Relaxed surfaces of Cr4Si2F2O9 (P321)

Miller indices refer to the conventional cell with roughly a = 4.9 Å, c = 9.5 Å. A slab's termination, or an adsorbate's site, needn't be the most stable one. Unless it was free, the lattice is the bulk crystal's, which may come from another functional.

A (0001) slab (8 Cr, 4 F, 18 O and 4 Si atoms), relaxed in r2SCAN+rVV10+U:
34
Lattice="4.8733 0 0 -2.4367 4.2204 0 0 0 32.0586" pbc="T T F"
F 0 2.814 7.141
Si 0 2.814 8.706
O 0.82 1.498 9.232
O -1.549 2.761 9.232
O 0.73 4.181 9.232
Cr 0 0 10.187
Cr 2.437 1.407 10.406
O -0.762 1.322 11.469
O 1.673 2.9 11.469
O -0.911 4.219 11.469
Cr 0 2.814 12.536
Cr 0 0 12.75
O 3.168 0.042 13.705
O 0.888 1.456 13.705
O 3.253 2.723 13.705
Si 2.437 1.407 14.228
F 2.437 1.407 15.799
F 0 2.814 16.259
Si 0 2.814 17.831
O 0.816 1.497 18.354
O -1.548 2.765 18.354
O 0.732 4.179 18.354
Cr 0 0 19.309
Cr 2.437 1.407 19.523
O 1.525 0.001 20.589
O 4.11 1.321 20.589
O 1.675 2.899 20.589
Cr 0 2.814 21.652
Cr 0 0 21.871
O 3.166 0.039 22.826
O 0.888 1.459 22.826
O 3.256 2.722 22.826
Si 2.437 1.407 23.353
F 2.437 1.407 24.918
